Relaxed surfaces of MnCo2 (I4/mmm)

Miller indices refer to the conventional cell with roughly a = 2.9 Å, c = 8.6 Å. A slab's termination, or an adsorbate's site, needn't be the most stable one. Unless it was free, the lattice is the bulk crystal's, which may come from another functional.

A (001) slab (4 Co and 2 Mn atoms, net moment 15.1 μB), relaxed in r2SCAN with the first 3 atoms held:
6
Lattice="2.8526 0 0 0 2.8526 0 0 0 21.4296" pbc="T T F"
Co 0 0 5.929
Co 1.426 1.426 7.132
Mn 0 0 8.703
Co 1.426 1.426 10.203
Co 0 0 11.516
Mn 1.426 1.426 13.041

A (001) slab with C added as an adsorbate (1 C, 20 Co and 10 Mn atoms, net moment 74.3 μB), relaxed in r2SCAN with the first 15 atoms held:
31
Lattice="2.8526 5.7051 0 -5.7051 2.8526 0 0 0 21.4296" pbc="T T F"
Co 0 0 5.929
Co -2.853 2.853 5.929
Co 0 2.853 5.929
Co -2.853 5.705 5.929
Co 0 5.705 5.929
Co -1.426 1.426 7.132
Co -4.279 4.279 7.132
Co -1.426 4.279 7.132
Co 1.426 4.279 7.132
Co -1.426 7.131 7.132
Mn 0 0 8.703
Mn -2.853 2.853 8.703
Mn 0 2.853 8.703
Mn -2.853 5.705 8.703
Mn 0 5.705 8.703
Co -1.436 1.421 10.213
Co -4.274 4.27 10.213
Co -1.432 4.288 10.213
Co 1.435 4.284 10.213
Co -1.426 7.131 10.217
Co 0 2.853 11.441
Co -2.861 2.86 11.53
Co -2.844 5.698 11.53
Co 0.007 5.714 11.53
Co 2.845 5.697 11.53
Mn -1.389 1.455 13.085
Mn -1.399 4.241 13.085
Mn -4.307 4.317 13.085
Mn 1.388 4.251 13.085
Mn -1.427 7.132 13.056
C -0.001 2.853 13.49

A (001) slab with O added as an adsorbate (20 Co, 10 Mn and 1 O atoms, net moment 75.9 μB), relaxed in r2SCAN with the first 15 atoms held:
31
Lattice="2.8526 5.7051 0 -5.7051 2.8526 0 0 0 21.4296" pbc="T T F"
Co 0 0 5.929
Co -2.853 2.853 5.929
Co 0 2.853 5.929
Co -2.853 5.705 5.929
Co 0 5.705 5.929
Co -1.426 1.426 7.132
Co -4.279 4.279 7.132
Co -1.426 4.279 7.132
Co 1.426 4.279 7.132
Co -1.426 7.131 7.132
Mn 0 0 8.703
Mn -2.853 2.853 8.703
Mn 0 2.853 8.703
Mn -2.853 5.705 8.703
Mn 0 5.705 8.703
Co -1.429 1.433 10.21
Co -4.272 4.281 10.21
Co -1.426 4.279 10.215
Co 1.419 4.276 10.21
Co -1.424 7.125 10.21
Co 0 0 11.456
Co -2.849 2.847 11.532
Co 0.005 2.856 11.532
Co -2.858 5.702 11.532
Co -0.003 5.71 11.532
Mn -1.426 4.279 13.039
Mn -1.424 1.425 13.082
Mn -4.28 4.277 13.082
Mn 1.428 4.281 13.082
Mn -1.428 7.133 13.082
O 0 0 13.609

A (001) slab (20 Co and 10 Mn atoms, net moment 75.8 μB), relaxed in r2SCAN with the first 15 atoms held:
30
Lattice="2.8526 5.7051 0 -5.7051 2.8526 0 0 0 21.4296" pbc="T T F"
Co 0 0 5.929
Co -2.853 2.853 5.929
Co 0 2.853 5.929
Co -2.853 5.705 5.929
Co 0 5.705 5.929
Co -1.426 1.426 7.132
Co -4.279 4.279 7.132
Co -1.426 4.279 7.132
Co 1.426 4.279 7.132
Co -1.426 7.131 7.132
Mn 0 0 8.703
Mn -2.853 2.853 8.703
Mn 0 2.853 8.703
Mn -2.853 5.705 8.703
Mn 0 5.705 8.703
Co -1.426 1.426 10.206
Co -4.279 4.279 10.206
Co -1.426 4.279 10.206
Co 1.426 4.279 10.206
Co -1.426 7.131 10.206
Co 0 0 11.52
Co -2.853 2.852 11.52
Co 0.001 2.852 11.52
Co -2.853 5.706 11.52
Co 0 5.706 11.52
Mn -1.425 1.426 13.044
Mn -4.28 4.278 13.044
Mn -1.426 4.279 13.042
Mn 1.427 4.28 13.044
Mn -1.428 7.132 13.044
